Relaxed structures from a DFT study of SiMe4 adsorbed on bare Si0.5Ge0.5(100), with buckled dimers (p(2×2))

They can include metastable forms and reference structures, such as a clean host or a free molecule. Learned potentials proposed many of the starting structures, and made any amorphous part.

A slab (C4Ge28H28Si29), relaxed in r2SCAN+rVV10 with the first 32 atoms held:
89
Lattice="11.0667 0 0 0 11.0667 0 0 0 31" pbc="T T F"
H 3.598 0.842 5.015
H 9.121 0.841 5.006
H 4.704 1.916 5.021
H 10.257 1.954 5.036
H 0.807 3.582 5.037
H 6.372 3.599 5.017
H 1.93 4.685 5.029
H 7.483 4.721 5.046
H 9.133 6.326 5.044
H 3.584 6.371 5
H 4.724 7.489 5.036
H 10.237 7.505 5.044
H 0.831 9.102 5.049
H 6.342 9.119 5.042
H 1.928 10.234 5.017
H 7.467 10.225 5.018
Ge 2.767 0 5.959
Ge 8.3 0 5.959
Si 0 2.767 5.959
Ge 5.533 2.767 5.959
Ge 2.767 5.533 5.959
Si 8.3 5.533 5.959
Si 0 8.3 5.959
Si 5.533 8.3 5.959
Si 1.383 1.383 7.343
Ge 6.917 1.383 7.343
Si 4.15 4.15 7.343
Ge 9.683 4.15 7.343
Si 1.383 6.917 7.343
Si 6.917 6.917 7.343
Ge 4.15 9.683 7.343
Ge 9.683 9.683 7.343
Si 2.71 2.829 8.672
Si 0.042 5.525 8.701
Ge 5.546 5.516 8.723
Ge 2.772 8.253 8.741
Si 8.241 8.326 8.686
Si 5.537 11.063 8.718
Ge 0.006 0.031 8.763
Ge 8.349 2.716 8.788
Ge 4.098 1.411 9.983
Ge 9.643 6.916 9.971
Si 1.42 9.682 10.045
Si 1.349 4.144 10.137
Si 6.955 4.139 10.058
Si 9.731 1.378 10.241
Ge 4.184 6.898 10.228
Ge 6.886 9.687 10.175
Ge 5.541 2.776 11.409
Si 8.281 5.543 11.352
Ge 11.056 8.322 11.382
Si 2.766 11.057 11.355
Si 0.039 2.765 11.578
Ge 2.733 5.484 11.622
Si 5.539 8.306 11.64
Ge 8.337 11.055 11.653
Si 1.49 1.339 12.842
Si 7.026 6.882 12.846
Si 4.048 9.731 12.84
Ge 9.599 4.185 12.876
Ge 6.972 1.525 13.03
Ge 4.074 3.983 13.042
Ge 1.439 7.067 13.002
Si 9.641 9.514 12.977
Si 0.639 10.371 13.593
Si 4.861 0.676 13.677
Si 6.179 4.861 13.676
Si 10.386 6.283 13.652
Ge 3.118 2.19 14.541
Ge 8.671 7.814 14.466
Ge 2.374 8.877 14.464
Ge 7.891 3.311 14.557
H 4.582 6.962 15.592
H 6.456 9.735 15.653
H 6.299 6.621 15.908
H 4.734 10.106 15.93
C 5.329 6.817 16.378
C 5.688 9.879 16.419
H 5.046 5.935 16.959
H 5.971 10.743 17.027
Si 5.479 8.336 17.479
H 3.045 8.602 17.865
H 7.889 8.054 17.978
C 3.927 8.518 18.505
C 6.978 8.135 18.577
H 3.969 9.412 19.132
H 6.901 7.234 19.19
H 3.782 7.657 19.162
H 7.096 8.986 19.25

A slab (C4Ge28H28Si29), relaxed in r2SCAN+rVV10 with the first 32 atoms held:
89
Lattice="11.0667 0 0 0 11.0667 0 0 0 31" pbc="T T F"
H 3.598 0.842 5.015
H 9.121 0.841 5.006
H 4.704 1.916 5.021
H 10.257 1.954 5.036
H 0.807 3.582 5.037
H 6.372 3.599 5.017
H 1.93 4.685 5.029
H 7.483 4.721 5.046
H 9.133 6.326 5.044
H 3.584 6.371 5
H 4.724 7.489 5.036
H 10.237 7.505 5.044
H 0.831 9.102 5.049
H 6.342 9.119 5.042
H 1.928 10.234 5.017
H 7.467 10.225 5.018
Ge 2.767 0 5.959
Ge 8.3 0 5.959
Si 0 2.767 5.959
Ge 5.533 2.767 5.959
Ge 2.767 5.533 5.959
Si 8.3 5.533 5.959
Si 0 8.3 5.959
Si 5.533 8.3 5.959
Si 1.383 1.383 7.343
Ge 6.917 1.383 7.343
Si 4.15 4.15 7.343
Ge 9.683 4.15 7.343
Si 1.383 6.917 7.343
Si 6.917 6.917 7.343
Ge 4.15 9.683 7.343
Ge 9.683 9.683 7.343
Si 2.711 2.828 8.672
Si 0.043 5.524 8.701
Ge 5.547 5.516 8.723
Ge 2.773 8.252 8.741
Si 8.241 8.326 8.686
Si 5.538 11.063 8.718
Ge 0.006 0.031 8.763
Ge 8.349 2.716 8.788
Ge 4.1 1.412 9.983
Ge 9.645 6.916 9.971
Si 1.421 9.683 10.044
Si 1.35 4.143 10.137
Si 6.957 4.14 10.058
Si 9.732 1.377 10.241
Ge 4.185 6.896 10.228
Ge 6.888 9.686 10.175
Ge 5.545 2.775 11.409
Si 8.283 5.544 11.354
Ge 11.06 8.321 11.382
Si 2.768 11.057 11.353
Si 0.041 2.762 11.578
Ge 2.736 5.481 11.622
Si 5.54 8.304 11.64
Ge 8.34 11.052 11.653
Si 1.492 1.334 12.842
Si 7.025 6.881 12.849
Si 4.046 9.73 12.836
Ge 9.601 4.181 12.876
Ge 6.971 1.521 13.028
Ge 4.074 3.979 13.044
Ge 1.443 7.065 13.001
Si 9.645 9.512 12.977
Si 0.643 10.367 13.596
Si 4.863 0.669 13.683
Si 6.181 4.855 13.672
Si 10.39 6.278 13.651
Ge 3.118 2.186 14.543
Ge 8.677 7.809 14.464
Ge 2.379 8.873 14.466
Ge 7.891 3.307 14.555
H 6.463 9.761 15.562
H 4.586 6.989 15.696
H 4.748 10.123 15.889
H 6.311 6.642 15.955
C 5.724 9.932 16.35
C 5.365 6.872 16.456
H 6.019 10.824 16.908
H 5.097 6.019 17.084
Si 5.568 8.434 17.482
H 7.997 8.158 17.884
H 3.154 8.715 17.965
C 7.116 8.283 18.519
C 4.064 8.669 18.568
H 7.272 9.173 19.134
H 4.131 9.596 19.142
H 7.062 7.421 19.188
H 3.954 7.846 19.278

A slab (C4Ge28H28Si29), relaxed in r2SCAN+rVV10 with the first 32 atoms held:
89
Lattice="11.0667 0 0 0 11.0667 0 0 0 31" pbc="T T F"
H 3.598 0.842 5.015
H 9.121 0.841 5.006
H 4.704 1.916 5.021
H 10.257 1.954 5.036
H 0.807 3.582 5.037
H 6.372 3.599 5.017
H 1.93 4.685 5.029
H 7.483 4.721 5.046
H 9.133 6.326 5.044
H 3.584 6.371 5
H 4.724 7.489 5.036
H 10.237 7.505 5.044
H 0.831 9.102 5.049
H 6.342 9.119 5.042
H 1.928 10.234 5.017
H 7.467 10.225 5.018
Ge 2.767 0 5.959
Ge 8.3 0 5.959
Si 0 2.767 5.959
Ge 5.533 2.767 5.959
Ge 2.767 5.533 5.959
Si 8.3 5.533 5.959
Si 0 8.3 5.959
Si 5.533 8.3 5.959
Si 1.383 1.383 7.343
Ge 6.917 1.383 7.343
Si 4.15 4.15 7.343
Ge 9.683 4.15 7.343
Si 1.383 6.917 7.343
Si 6.917 6.917 7.343
Ge 4.15 9.683 7.343
Ge 9.683 9.683 7.343
Si 2.71 2.829 8.672
Si 0.043 5.524 8.701
Ge 5.546 5.516 8.723
Ge 2.772 8.253 8.741
Si 8.241 8.326 8.687
Si 5.537 11.063 8.718
Ge 0.006 0.031 8.763
Ge 8.349 2.716 8.788
Ge 4.097 1.411 9.983
Ge 9.643 6.915 9.971
Si 1.42 9.681 10.046
Si 1.35 4.143 10.139
Si 6.954 4.139 10.059
Si 9.732 1.377 10.241
Ge 4.184 6.897 10.229
Ge 6.886 9.686 10.175
Ge 5.542 2.774 11.41
Si 8.281 5.543 11.354
Ge 11.057 8.319 11.383
Si 2.766 11.057 11.355
Si 0.04 2.763 11.579
Ge 2.734 5.482 11.624
Si 5.539 8.305 11.641
Ge 8.339 11.053 11.653
Si 1.49 1.336 12.843
Si 7.025 6.882 12.849
Si 4.047 9.732 12.839
Ge 9.601 4.185 12.876
Ge 6.973 1.522 13.029
Ge 4.073 3.98 13.046
Ge 1.442 7.065 13.004
Si 9.643 9.512 12.977
Si 0.64 10.369 13.595
Si 4.863 0.672 13.684
Si 6.181 4.856 13.671
Si 10.388 6.283 13.654
Ge 3.116 2.187 14.545
Ge 8.672 7.813 14.467
Ge 2.376 8.877 14.466
Ge 7.892 3.31 14.555
H 6.426 9.791 15.612
H 4.538 7.006 15.687
H 6.269 6.676 15.923
H 4.706 10.146 15.931
C 5.325 6.884 16.437
C 5.678 9.947 16.396
H 5.074 6.014 17.05
H 5.966 10.828 16.975
Si 5.516 8.426 17.497
H 7.944 8.152 17.917
H 3.098 8.693 17.965
C 7.056 8.26 18.545
C 4.003 8.633 18.575
H 6.999 7.384 19.195
H 7.201 9.136 19.18
H 4.063 9.547 19.172
H 3.886 7.793 19.264

A slab (C4Ge28H28Si29), relaxed in r2SCAN+rVV10 with the first 32 atoms held:
89
Lattice="11.0667 0 0 0 11.0667 0 0 0 31" pbc="T T F"
H 3.598 0.842 5.015
H 9.121 0.841 5.006
H 4.704 1.916 5.021
H 10.257 1.954 5.036
H 0.807 3.582 5.037
H 6.372 3.599 5.017
H 1.93 4.685 5.029
H 7.483 4.721 5.046
H 9.133 6.326 5.044
H 3.584 6.371 5
H 4.724 7.489 5.036
H 10.237 7.505 5.044
H 0.831 9.102 5.049
H 6.342 9.119 5.042
H 1.928 10.234 5.017
H 7.467 10.225 5.018
Ge 2.767 0 5.959
Ge 8.3 0 5.959
Si 0 2.767 5.959
Ge 5.533 2.767 5.959
Ge 2.767 5.533 5.959
Si 8.3 5.533 5.959
Si 0 8.3 5.959
Si 5.533 8.3 5.959
Si 1.383 1.383 7.343
Ge 6.917 1.383 7.343
Si 4.15 4.15 7.343
Ge 9.683 4.15 7.343
Si 1.383 6.917 7.343
Si 6.917 6.917 7.343
Ge 4.15 9.683 7.343
Ge 9.683 9.683 7.343
Si 2.709 2.83 8.672
Si 0.04 5.526 8.702
Ge 5.544 5.517 8.723
Ge 2.771 8.253 8.74
Si 8.243 8.326 8.687
Si 5.54 11.062 8.716
Ge 0.009 0.029 8.764
Ge 8.35 2.715 8.788
Ge 4.095 1.405 9.978
Ge 9.643 6.918 9.976
Si 1.416 9.674 10.049
Si 1.35 4.148 10.137
Si 6.954 4.139 10.055
Si 9.734 1.378 10.239
Ge 4.185 6.901 10.229
Ge 6.889 9.686 10.176
Ge 5.538 2.773 11.401
Si 8.275 5.543 11.353
Ge 11.053 8.319 11.395
Si 2.768 11.052 11.35
Si 0.041 2.767 11.575
Ge 2.723 5.499 11.624
Si 5.54 8.308 11.642
Ge 8.351 11.047 11.652
Si 1.492 1.329 12.822
Si 4.051 9.731 12.85
Ge 9.609 4.201 12.862
Si 7.028 6.893 12.858
Ge 6.986 1.518 13.023
Ge 4.067 3.996 13.034
Ge 1.446 7.086 13.021
Si 9.651 9.509 12.987
Si 4.864 0.693 13.629
Si 6.183 4.855 13.635
Si 0.635 10.386 13.648
Si 10.394 6.292 13.678
Ge 3.13 2.182 14.498
Ge 7.886 3.326 14.517
Ge 8.666 7.823 14.498
Ge 2.397 8.882 14.514
H 10.098 1.268 15.531
H 0.959 4.011 15.752
H 0.739 0.866 15.855
H 10.305 4.371 16.005
C 10.83 1.061 16.317
C 0.175 4.112 16.509
H 10.517 0.16 16.851
H 0.446 4.943 17.164
Si 11.017 2.526 17.49
H 2.359 2.174 17.949
H 8.592 2.811 17.917
C 9.478 2.672 18.541
C 1.455 2.233 18.56
H 1.369 1.299 19.12
H 9.323 1.777 19.148
H 9.545 3.526 19.219
H 1.593 3.042 19.282
